Relaxed structures from a DFT study of an O vacancy near the interface of SiO2 on the polar faces of 4H-SiC

They can include metastable forms and reference structures, such as a clean host or a free molecule. Learned potentials proposed many of the starting structures, and made any amorphous part.

A periodic cell (C91H8O62Si120), relaxed in r2SCAN:
281
Lattice="11.0972 0 0 -0.4268 11.089 0 -0.8096 0.6209 25.9901" pbc="T T T"
C 4.079 4.635 0.49
C 3.183 7.627 0.617
C 7.961 1.032 0.735
C 4.933 1.634 0.651
C 0.973 5.303 0.727
C 6.173 6.865 0.726
C 8.272 9.009 0.719
C 2.32 10.562 0.747
C 10.849 0.103 0.76
C 1.889 2.382 0.752
C 10.016 3.043 0.778
C 7.039 3.885 0.775
C 9.18 6.068 0.804
C 0.188 8.285 0.794
C 5.307 9.817 0.777
Si 3.631 2.9 1.226
Si 2.765 5.853 1.152
Si 6.599 2.171 1.348
Si 5.747 5.129 1.291
Si 4.886 8.085 1.333
Si 1.902 8.818 1.331
Si 7.036 10.312 1.269
Si 1.459 0.659 1.37
Si 0.608 3.575 1.376
Si 8.742 4.312 1.382
Si -0.222 6.584 1.429
Si 7.856 7.315 1.385
Si 9.984 9.492 1.373
Si 4.035 11.042 1.357
Si 9.634 1.357 1.49
C 2.755 5.841 3.115
C 6.597 2.148 3.234
C 3.622 2.898 3.157
C 5.733 5.108 3.195
C 4.881 8.072 3.218
C 1.908 8.803 3.223
C 7.036 10.307 3.191
C 4.036 11.034 3.237
C 1.47 0.666 3.253
C 9.604 1.384 3.326
C 0.621 3.607 3.256
C 8.74 4.354 3.257
C -0.223 6.57 3.283
C 7.881 7.314 3.255
C 10.003 9.516 3.257
Si 5.312 3.384 3.84
Si 2.344 4.125 3.815
Si 4.452 6.339 3.819
Si 1.5 7.07 3.842
Si 6.593 8.569 3.842
Si 6.173 0.426 3.859
Si 3.186 1.177 3.851
Si 0.213 1.893 3.915
Si 8.302 2.629 3.887
Si 10.448 4.841 3.888
Si 7.441 5.588 3.859
Si 9.586 7.802 3.894
Si 3.608 9.305 3.862
Si 0.622 10.024 3.874
Si 8.729 10.747 3.896
C 5.314 3.378 5.742
C 2.345 4.124 5.73
C 7.444 5.591 5.75
C 4.456 6.341 5.726
C 1.495 7.071 5.742
C 6.592 8.563 5.74
C 6.172 0.415 5.753
C 3.186 1.171 5.756
C 0.203 1.895 5.791
C 8.3 2.63 5.768
C 10.445 4.847 5.768
C 9.588 7.805 5.775
C 3.609 9.302 5.758
C 0.624 10.028 5.771
C 8.726 10.752 5.778
Si 1.484 0.667 6.402
Si 9.581 1.393 6.386
Si 6.588 2.136 6.378
Si 3.614 2.891 6.385
Si 0.642 3.627 6.38
Si 8.73 4.358 6.375
Si 5.731 5.108 6.362
Si 2.764 5.842 6.38
Si -0.213 6.576 6.373
Si 7.867 7.325 6.366
Si 4.885 8.065 6.372
Si 1.909 8.796 6.388
Si 10.013 9.53 6.401
Si 7.017 10.276 6.397
Si 4.038 11.025 6.389
C 5.728 5.111 8.247
C 7.864 7.332 8.242
C 1.481 0.67 8.293
C 9.579 1.391 8.26
C 6.583 2.127 8.262
C 3.615 2.886 8.286
C 0.646 3.628 8.26
C 8.733 4.357 8.253
C 2.76 5.842 8.281
C -0.21 6.581 8.25
C 4.888 8.064 8.268
C 1.908 8.796 8.28
C 10.013 9.536 8.285
C 7.016 10.28 8.29
C 4.036 11.021 8.288
Si 6.994 3.858 8.843
Si 9.164 6.114 8.833
Si 7.876 0.918 8.92
Si 4.884 1.652 8.942
Si 1.911 2.401 8.927
Si 10.041 3.107 8.856
Si 4.035 4.609 8.921
Si 1.054 5.346 8.915
Si 6.165 6.831 8.894
Si 3.19 7.566 8.92
Si 0.199 8.301 8.906
Si 8.298 9.046 8.909
Si 5.31 9.784 8.925
Si 2.333 10.523 8.918
Si -0.662 11.266 8.912
C 10.051 3.096 10.718
C 6.985 3.849 10.695
C 9.162 6.12 10.683
C 7.878 0.923 10.832
C 1.908 2.41 10.835
C 4.038 4.61 10.83
C 1.052 5.343 10.826
C 6.166 6.83 10.793
C 3.193 7.568 10.827
C 0.194 8.296 10.798
C 8.296 9.045 10.804
C 5.31 9.784 10.832
C 2.328 10.525 10.808
C -0.668 11.275 10.806
C 4.881 1.651 10.872
Si 8.733 4.355 11.114
Si 1.472 0.676 11.417
Si 5.771 5.093 11.4
Si -0.257 6.562 11.408
Si 7.882 7.3 11.4
Si 1.897 8.8 11.427
Si 10.014 9.543 11.406
Si 7.021 10.28 11.449
Si 9.587 1.426 11.461
Si 6.606 2.165 11.459
Si 3.601 2.902 11.507
Si 0.604 3.622 11.464
Si 2.764 5.844 11.463
Si 4.902 8.061 11.472
Si 4.022 10.999 11.486
C 8.738 4.339 12.839
C 1.476 0.678 13.275
C 5.814 5.081 13.282
C -0.286 6.535 13.311
C 7.9 7.272 13.298
C 1.877 8.797 13.302
C 10.015 9.559 13.277
C 7.02 10.28 13.339
C 9.583 1.452 13.441
C 6.619 2.177 13.393
C 0.564 3.626 13.419
C 2.782 5.859 13.371
C 4.918 8.055 13.417
C 4.019 10.981 13.41
C 3.582 2.921 13.472
Si 7.635 5.438 13.814
Si 8.354 2.879 13.896
Si 10.195 4.793 13.866
Si 4.553 6.299 13.936
Si 1.42 7.074 13.909
Si 9.595 7.816 13.864
Si 0.617 10.045 13.896
Si 8.728 10.778 13.945
Si 6.169 0.428 13.974
Si 3.162 1.148 13.973
Si 0.223 1.875 14.002
Si 5.347 3.413 13.974
Si 6.661 8.527 13.978
Si 3.555 9.217 14.042
Si 2.246 4.195 14.053
C 8.718 4.406 15.165
H 1.259 7.15 15.355
O 9.537 7.949 15.496
O 0.668 10.213 15.543
O 6.063 0.435 15.59
O 2.954 1.029 15.605
O 5.51 3.624 15.608
O 4.788 6.164 15.568
O 6.986 8.566 15.613
O 8.733 10.521 15.579
O 0.423 1.662 15.665
O 1.99 4.478 15.671
O 3.322 8.944 15.661
Si 8.485 9.01 16.148
Si 1.526 0.548 16.229
H 8.698 4.446 16.251
Si 5.182 4.913 16.535
H 10.388 1.743 17.112
Si 2.393 5.13 17.108
O 2.436 6.746 17.105
Si 3.071 8.243 17.118
Si 6.214 0.752 17.152
O 7.44 1.788 17.334
O 3.875 4.566 17.422
O 4.873 1.467 17.734
O 6.272 5.281 17.667
O 8.751 8.957 17.718
O 4.535 8.175 17.789
O 1.21 11.506 17.83
O 6.066 10.409 17.876
O 10.005 1.52 17.973
O 2.078 9.103 18.068
O 1.49 4.58 18.334
Si 8.597 2.148 18.405
O 8.721 3.77 18.544
Si 5.567 9.066 18.64
O 8.943 6.481 18.721
Si 1.458 10.323 18.937
Si 8.383 7.988 18.954
Si 4.543 2.218 19.136
O 6.769 8.068 19.056
O 2.977 2.593 19.274
Si 5.875 5.04 19.262
O 5.473 3.486 19.421
Si 8.696 5.075 19.507
O 0.042 10.015 19.643
Si 1.871 3.697 19.655
H 4.826 5.94 19.733
O 8.148 1.441 19.794
O 4.829 9.546 19.982
O 0.513 2.998 20.201
O 7.217 5.229 20.151
O 2.481 10.673 20.164
O 4.962 1.157 20.271
O 9.032 8.59 20.294
O 9.791 4.871 20.672
Si 4.034 10.767 20.655
Si 10.086 9.691 20.827
O 2.436 4.638 20.879
Si 8.658 1.16 21.297
Si -0.521 3.6 21.311
O 9.25 10.983 21.333
O 9.511 2.474 21.738
O 1.059 6.68 21.768
O -0.213 9.021 22.07
O 7.334 0.918 22.226
Si 1.669 5.232 22.186
O 4.473 10.679 22.208
O 0.421 4.207 22.509
Si 0.212 7.636 22.763
Si 5.608 11.47 23.064
O 9.962 6.819 23.209
O 2.588 5.483 23.497
O 5.236 1.482 23.912
O 1.183 7.912 24.036
O 8.828 4.464 24.105
O 4.213 3.706 24.236
O 6.137 10.464 24.201
O 9.745 2.007 24.311
O 5.139 6.048 24.323
O 3.987 8.223 24.284
O 2.387 10.131 24.324
O -0.012 11.234 24.332
O 2.624 1.608 24.366
O 8.673 10.335 24.368
Si 9.559 5.898 24.47
Si 3.753 5.191 24.596
Si 4.09 2.206 24.763
Si 5.422 7.6 24.828
Si 2.477 8.576 24.757
Si 7.282 9.526 24.84
Si 1.495 11.334 24.892
Si 9.607 11.595 24.885
Si 8.796 3.112 25.041
O 7.442 2.129 25.324
O -0.13 5.704 25.29
O 8.472 6.788 25.324
H 0.997 3.015 25.647
H 6.261 4.493 25.671
H -0.645 8.862 25.689
H 4.465 10.449 25.674

A periodic cell (C91H8O62Si120, charge +1, net moment 1 μB), relaxed in r2SCAN:
281
Lattice="11.0972 0 0 -0.4268 11.089 0 -0.8096 0.6209 25.9901" pbc="T T T"
C 4.083 4.608 0.486
C 3.181 7.623 0.62
C 7.994 1.045 0.734
C 4.959 1.631 0.674
C 0.965 5.321 0.713
C 6.169 6.865 0.693
C 8.31 9.047 0.7
C 10.89 0.155 0.774
C 1.909 2.397 0.759
C 10.024 3.082 0.799
C 7.056 3.892 0.766
C 9.182 6.109 0.776
C 0.205 8.312 0.786
C 5.33 9.819 0.767
C 2.347 10.57 0.757
Si 2.764 5.844 1.149
Si 3.648 2.893 1.248
Si 5.749 5.112 1.288
Si 4.882 8.095 1.327
Si 1.919 8.828 1.344
Si 7.037 10.349 1.289
Si 1.5 0.683 1.397
Si 6.623 2.182 1.356
Si 0.623 3.596 1.384
Si 8.751 4.345 1.383
Si -0.215 6.608 1.424
Si 7.86 7.326 1.357
Si 10.04 9.536 1.383
Si 4.057 11.045 1.377
Si 9.657 1.394 1.508
C 2.762 5.844 3.107
C 6.618 2.159 3.235
C 3.638 2.902 3.166
C 5.742 5.118 3.183
C 7.884 7.338 3.224
C 4.891 8.078 3.205
C 1.92 8.813 3.226
C 7.053 10.319 3.188
C 4.055 11.038 3.246
C 1.492 0.68 3.265
C 9.62 1.404 3.333
C 0.635 3.622 3.257
C 8.75 4.379 3.251
C -0.216 6.587 3.272
C 10.018 9.538 3.251
Si 5.326 3.393 3.847
Si 2.357 4.132 3.824
Si 4.458 6.345 3.817
Si 1.509 7.078 3.844
Si 6.599 8.58 3.841
Si 6.187 0.44 3.869
Si 3.206 1.185 3.869
Si 0.23 1.909 3.927
Si 8.317 2.65 3.894
Si 10.46 4.857 3.89
Si 7.45 5.606 3.854
Si 9.595 7.818 3.887
Si 3.62 9.311 3.871
Si 0.64 10.038 3.886
Si 8.745 10.767 3.903
C 5.327 3.388 5.741
C 2.355 4.132 5.731
C 7.452 5.607 5.739
C 4.464 6.349 5.719
C 1.503 7.079 5.737
C 6.6 8.574 5.732
C 6.184 0.425 5.753
C 3.199 1.179 5.763
C 0.214 1.906 5.794
C 8.31 2.644 5.768
C 10.454 4.859 5.764
C 9.594 7.818 5.763
C 3.619 9.309 5.758
C 0.633 10.037 5.773
C 8.736 10.764 5.776
Si 1.494 0.676 6.41
Si 9.591 1.406 6.392
Si 6.599 2.147 6.384
Si 3.625 2.9 6.393
Si 0.651 3.638 6.386
Si 8.739 4.372 6.377
Si 5.74 5.119 6.364
Si 2.772 5.85 6.384
Si -0.206 6.587 6.373
Si 7.875 7.336 6.367
Si 4.894 8.072 6.376
Si 1.918 8.803 6.393
Si 10.021 9.54 6.404
Si 7.027 10.285 6.402
Si 4.05 11.031 6.398
C 8.738 4.366 8.249
C 5.734 5.119 8.243
C -0.205 6.59 8.246
C 7.87 7.34 8.238
C 1.487 0.677 8.294
C 9.585 1.399 8.259
C 6.59 2.134 8.261
C 3.622 2.893 8.286
C 0.652 3.636 8.26
C 2.767 5.849 8.278
C 4.895 8.07 8.266
C 1.915 8.803 8.279
C 10.019 9.543 8.283
C 7.023 10.286 8.288
C 4.044 11.027 8.288
Si 7 3.866 8.845
Si 9.17 6.121 8.835
Si 7.881 0.925 8.924
Si 4.89 1.659 8.946
Si 1.917 2.409 8.931
Si 10.046 3.114 8.858
Si 4.041 4.616 8.924
Si 1.06 5.354 8.917
Si 6.172 6.837 8.896
Si 3.196 7.572 8.923
Si 0.205 8.308 8.908
Si 8.304 9.053 8.911
Si 5.316 9.789 8.929
Si 2.339 10.529 8.922
Si -0.657 11.273 8.916
C 10.053 3.1 10.717
C 6.988 3.854 10.694
C 9.165 6.124 10.681
C 7.881 0.927 10.831
C 1.911 2.415 10.834
C 4.042 4.615 10.829
C 1.055 5.349 10.824
C 6.17 6.834 10.791
C 3.196 7.572 10.826
C 0.197 8.3 10.796
C 8.299 9.049 10.803
C 5.313 9.788 10.831
C 2.33 10.529 10.807
C -0.665 11.279 10.804
C 4.884 1.655 10.872
Si 8.735 4.359 11.116
Si 1.475 0.68 11.418
Si 5.774 5.097 11.403
Si -0.255 6.566 11.409
Si 7.885 7.303 11.401
Si 1.9 8.803 11.428
Si 10.016 9.547 11.408
Si 9.589 1.43 11.463
Si 6.608 2.168 11.462
Si 3.604 2.906 11.508
Si 0.606 3.627 11.464
Si 2.767 5.848 11.465
Si 4.904 8.063 11.474
Si 7.024 10.283 11.452
Si 4.024 11.002 11.487
C 8.738 4.341 12.84
C 1.475 0.68 13.273
C 5.815 5.082 13.284
C -0.286 6.536 13.31
C 7.901 7.273 13.297
C 1.878 8.798 13.3
C 10.015 9.56 13.277
C 7.02 10.28 13.34
C 9.581 1.453 13.441
C 6.619 2.177 13.396
C 0.563 3.628 13.414
C 2.781 5.86 13.37
C 4.918 8.055 13.416
C 4.017 10.981 13.407
C 3.582 2.923 13.469
Si 7.636 5.44 13.816
Si 8.355 2.881 13.897
Si 10.195 4.795 13.866
Si 4.551 6.299 13.938
Si 1.42 7.076 13.908
Si 9.596 7.817 13.864
Si 0.617 10.047 13.893
Si 8.728 10.778 13.948
Si 6.166 0.427 13.973
Si 3.161 1.149 13.971
Si 0.221 1.877 14
Si 5.346 3.413 13.976
Si 6.66 8.527 13.977
Si 3.554 9.216 14.042
Si 2.243 4.195 14.05
C 8.72 4.408 15.165
H 1.258 7.153 15.354
O 9.536 7.948 15.497
O 0.667 10.214 15.539
O 6.041 0.42 15.588
O 2.95 1.033 15.603
O 5.501 3.62 15.61
O 4.774 6.159 15.571
O 6.981 8.563 15.612
O 8.73 10.517 15.583
O 0.415 1.664 15.662
O 1.976 4.472 15.667
O 3.323 8.931 15.659
Si 8.48 9.005 16.149
Si 1.519 0.551 16.221
H 8.701 4.448 16.252
Si 5.163 4.905 16.536
Si 6.188 0.731 17.15
H 10.366 1.717 17.121
Si 2.373 5.117 17.108
O 2.419 6.732 17.11
Si 3.055 8.229 17.112
O 7.411 1.769 17.329
O 3.855 4.551 17.422
O 4.848 1.438 17.744
O 6.245 5.273 17.676
O 8.733 8.937 17.721
O 4.509 8.162 17.807
O 1.192 11.507 17.823
O 6.047 10.391 17.876
O 9.976 1.494 17.979
O 2.053 9.093 18.049
O 1.465 4.562 18.332
Si 8.565 2.122 18.399
O 8.682 3.741 18.548
Si 5.55 9.051 18.645
O 8.911 6.447 18.714
Si 8.361 7.958 18.947
Si 1.431 10.311 18.911
Si 4.51 2.203 19.135
O 6.751 8.056 19.068
O 2.941 2.565 19.267
Si 5.835 5.027 19.265
O 5.435 3.471 19.425
Si 8.651 5.048 19.504
Si 1.83 3.663 19.644
O 0.013 10.001 19.615
H 4.787 5.924 19.74
O 8.109 1.41 19.789
O 4.824 9.545 19.995
O 2.447 10.651 20.149
O 0.467 2.967 20.19
O 7.178 5.212 20.158
O 4.922 1.15 20.288
O 9.03 8.539 20.291
Si 3.992 10.754 20.638
O 9.737 4.831 20.68
Si 10.072 9.659 20.797
O 2.391 4.586 20.887
Si 8.63 1.111 21.278
Si -0.572 3.557 21.299
O 9.216 10.934 21.319
O 9.474 2.42 21.753
O 1.057 6.639 21.801
O -0.207 9.01 22.045
O 7.31 0.847 22.229
Si 1.619 5.164 22.191
O 4.394 10.668 22.213
O 0.356 4.165 22.507
Si 0.187 7.62 22.742
Si 5.594 11.362 23.034
O 9.915 6.834 23.175
O 2.523 5.34 23.53
O 6.174 10.155 24.023
O 5.337 1.287 24.082
O 8.742 4.535 24.137
O 1.107 7.896 24.058
O 4.288 3.61 24.215
O 3.882 8.11 24.237
O 5.076 5.934 24.3
O 2.383 10.093 24.33
O 8.717 10.631 24.321
O 0.049 11.312 24.327
O 2.708 1.57 24.36
O 9.889 2.196 24.355
Si 9.516 5.951 24.457
Si 3.709 5.057 24.592
Si 4.167 2.132 24.799
Si 5.248 7.456 24.821
Si 2.406 8.54 24.763
Si 10.16 0.704 24.915
Si 7.459 9.843 24.896
Si 1.549 11.329 24.905
Si 8.818 3.19 25.067
O 7.532 2.103 25.321
O -0.182 5.733 25.284
O 8.444 6.884 25.301
H 1.026 3.026 25.653
H 6.276 4.495 25.662
H -0.615 8.894 25.68
H 4.475 10.456 25.665

A periodic cell (C91H8O62Si120, charge +2), relaxed in HSE06:
281
Lattice="11.0972 0 0 -0.4268 11.089 0 -0.8096 0.6209 25.9901" pbc="T T T"
C 4.086 4.61 0.473
C 3.17 7.637 0.625
C 4.969 1.618 0.657
C 7.071 3.86 0.742
C 0.943 5.335 0.701
C 6.178 6.881 0.689
C 8.28 9.139 0.732
C 10.912 0.19 0.777
C 7.965 0.84 0.849
C 1.916 2.418 0.781
C 10.026 3.116 0.776
C 9.166 6.148 0.757
C 0.188 8.342 0.795
C 5.337 9.816 0.845
C 2.346 10.592 0.776
Si 2.756 5.85 1.148
Si 6.646 2.121 1.327
Si 3.668 2.885 1.26
Si 5.762 5.074 1.296
Si 7.887 7.408 1.333
Si 1.503 0.698 1.429
Si 0.651 3.619 1.442
Si 8.739 4.386 1.37
Si -0.23 6.638 1.429
Si 4.858 8.113 1.37
Si 1.9 8.852 1.363
Si 10.014 9.57 1.4
Si 4.058 11.05 1.404
Si 9.64 1.38 1.468
Si 7.009 10.275 1.543
C 2.755 5.841 3.095
C 6.632 2.138 3.215
C 3.648 2.9 3.167
C 8.754 4.381 3.231
C 5.748 5.115 3.172
C 7.878 7.349 3.211
C 4.886 8.065 3.229
C 1.918 8.819 3.234
C 1.494 0.687 3.284
C 9.619 1.416 3.307
C 0.635 3.626 3.277
C -0.222 6.596 3.269
C 10.018 9.557 3.265
C 4.053 11.04 3.267
C 7.03 10.278 3.354
Si 5.341 3.379 3.842
Si 2.366 4.131 3.836
Si 7.458 5.614 3.846
Si 4.451 6.334 3.825
Si 1.505 7.082 3.848
Si 6.177 0.438 3.921
Si 3.206 1.186 3.889
Si 0.222 1.906 3.938
Si 8.319 2.649 3.889
Si 10.454 4.869 3.897
Si 9.589 7.833 3.894
Si 6.591 8.549 3.913
Si 3.616 9.312 3.892
Si 0.637 10.043 3.905
Si 8.748 10.775 3.94
C 5.332 3.384 5.731
C 2.357 4.13 5.728
C 7.454 5.605 5.727
C 4.46 6.341 5.716
C 1.503 7.077 5.733
C 6.176 0.43 5.784
C 3.198 1.179 5.771
C 0.21 1.906 5.796
C 8.31 2.643 5.76
C 10.452 4.861 5.76
C 9.59 7.82 5.764
C 6.593 8.553 5.775
C 3.62 9.306 5.769
C 0.635 10.037 5.781
C 8.742 10.771 5.797
Si 1.492 0.677 6.419
Si 9.59 1.41 6.404
Si 6.601 2.149 6.395
Si 3.629 2.899 6.396
Si 0.65 3.638 6.387
Si 8.738 4.37 6.376
Si 5.742 5.115 6.361
Si 2.77 5.848 6.388
Si -0.208 6.589 6.375
Si 7.877 7.328 6.384
Si 4.888 8.062 6.396
Si 1.917 8.801 6.402
Si 10.023 9.541 6.417
Si 7.026 10.282 6.419
Si 4.045 11.031 6.417
C 8.739 4.365 8.242
C 5.736 5.117 8.234
C -0.204 6.589 8.24
C 7.873 7.334 8.243
C 1.486 0.677 8.293
C 9.583 1.4 8.26
C 6.591 2.135 8.262
C 3.625 2.893 8.281
C 0.653 3.636 8.252
C 2.767 5.847 8.273
C 4.89 8.064 8.273
C 1.914 8.8 8.278
C 10.019 9.54 8.285
C 7.022 10.284 8.294
C 4.041 11.024 8.295
Si 7 3.865 8.842
Si 9.173 6.119 8.833
Si 7.881 0.924 8.928
Si 4.891 1.658 8.949
Si 1.918 2.409 8.928
Si 10.048 3.113 8.855
Si 4.043 4.615 8.921
Si 1.06 5.353 8.914
Si 6.172 6.833 8.898
Si 3.193 7.569 8.927
Si 0.204 8.305 8.909
Si 8.304 9.05 8.915
Si 5.315 9.786 8.934
Si 2.337 10.527 8.924
Si -0.658 11.273 8.917
C 10.056 3.097 10.706
C 6.987 3.852 10.684
C 9.169 6.122 10.672
C 7.881 0.925 10.826
C 1.912 2.415 10.822
C 4.044 4.614 10.818
C 1.056 5.346 10.813
C 6.171 6.831 10.784
C 3.196 7.569 10.82
C 0.197 8.297 10.789
C 8.299 9.047 10.799
C 5.313 9.784 10.827
C 2.329 10.526 10.8
C -0.667 11.278 10.797
C 4.884 1.654 10.865
Si 8.736 4.357 11.097
Si 1.474 0.68 11.406
Si 5.776 5.095 11.395
Si -0.253 6.562 11.401
Si 7.887 7.299 11.394
Si 1.899 8.801 11.419
Si 10.016 9.545 11.4
Si 7.023 10.281 11.447
Si 9.589 1.429 11.459
Si 6.609 2.167 11.456
Si 3.604 2.906 11.498
Si 0.606 3.625 11.456
Si 2.768 5.845 11.456
Si 4.905 8.059 11.469
Si 4.024 10.999 11.48
C 8.739 4.337 12.817
C 1.475 0.68 13.255
C 5.819 5.08 13.271
C -0.284 6.53 13.295
C 7.903 7.267 13.283
C 1.878 8.795 13.285
C 10.016 9.557 13.263
C 7.02 10.278 13.331
C 9.58 1.451 13.426
C 6.62 2.176 13.382
C 3.582 2.924 13.448
C 0.562 3.626 13.397
C 2.783 5.857 13.354
C 4.921 8.05 13.403
C 4.017 10.978 13.393
Si 10.194 4.791 13.844
Si 7.639 5.435 13.795
Si 9.598 7.813 13.847
Si 3.162 1.15 13.946
Si 8.355 2.88 13.876
Si 4.552 6.293 13.924
Si 1.421 7.072 13.892
Si 0.619 10.046 13.874
Si 8.729 10.772 13.934
Si 6.164 0.426 13.963
Si 0.22 1.875 13.982
Si 5.346 3.412 13.958
Si 2.242 4.194 14.033
Si 6.664 8.523 13.96
Si 3.555 9.21 14.024
C 8.722 4.404 15.133
H 1.261 7.147 15.338
O 9.54 7.941 15.477
O 0.674 10.22 15.514
O 6.03 0.433 15.577
O 2.952 1.044 15.573
O 0.413 1.663 15.641
O 5.494 3.615 15.59
O 1.971 4.472 15.646
O 4.772 6.145 15.554
O 6.989 8.553 15.589
O 3.324 8.917 15.635
O 8.733 10.505 15.564
Si 8.484 8.993 16.126
Si 1.526 0.558 16.186
H 8.707 4.444 16.218
Si 5.152 4.893 16.519
Si 6.178 0.728 17.14
H 10.353 1.717 17.107
Si 2.367 5.112 17.086
O 2.415 6.726 17.09
Si 3.061 8.217 17.085
O 7.401 1.76 17.322
O 3.843 4.542 17.403
O 6.224 5.245 17.671
O 8.728 8.919 17.699
O 1.648 0.424 17.783
O 4.846 1.425 17.763
O 4.515 8.149 17.777
O 6.039 10.385 17.852
O 9.967 1.515 17.968
O 2.059 9.085 18.015
O 1.46 4.562 18.315
Si 8.553 2.13 18.383
O 8.662 3.748 18.527
Si 5.546 9.045 18.616
O 8.892 6.444 18.721
Si 8.359 7.961 18.937
Si 1.43 10.307 18.857
Si 4.489 2.187 19.147
O 6.753 8.074 19.073
O 2.922 2.562 19.272
Si 5.804 5.008 19.254
O 5.405 3.458 19.445
Si 8.615 5.044 19.49
O -0.014 10.025 19.511
Si 1.811 3.662 19.622
H 4.758 5.912 19.725
O 8.102 1.437 19.784
O 4.797 9.536 19.95
O 7.145 5.201 20.146
O 2.415 10.619 20.128
O 0.446 2.975 20.177
O 4.869 1.133 20.311
O 9.059 8.538 20.271
Si 3.959 10.721 20.612
O 9.689 4.812 20.678
Si 10.086 9.692 20.72
O 2.356 4.589 20.876
Si 8.611 1.096 21.262
Si -0.607 3.542 21.273
O 9.22 10.941 21.267
O 9.464 2.397 21.771
O 1.065 6.651 21.823
O -0.091 9.097 21.935
O 7.29 0.792 22.202
Si 1.585 5.153 22.172
O 4.375 10.576 22.184
O 0.314 4.17 22.491
Si 0.245 7.735 22.68
Si 5.573 11.275 22.995
O 9.931 7.076 23.172
O 2.479 5.279 23.537
O 5.292 1.265 23.984
O 8.893 4.72 23.987
O 1.113 7.962 24.042
O 6.196 10.116 24.026
O 4.347 3.607 24.221
O 3.844 8.174 24.216
O 5.016 5.954 24.258
O 8.747 10.742 24.306
O 0.072 11.386 24.326
O 2.69 1.635 24.376
O 9.953 2.288 24.373
Si 9.521 6.189 24.408
O 2.4 10.161 24.362
Si 3.669 5.001 24.577
Si 4.186 2.114 24.77
Si 2.368 8.619 24.785
Si 10.187 0.752 24.924
Si 1.553 11.392 24.93
Si 9.416 3.616 25.003
Si 4.974 7.369 24.952
Si 7.331 10.599 25.076
O -0.265 5.679 25.297
O 8.398 6.945 25.298
O 7.438 1.12 25.457
H 6.296 4.474 25.637
H 1.062 3.028 25.674
H -0.653 8.949 25.689
H 4.587 10.473 25.744
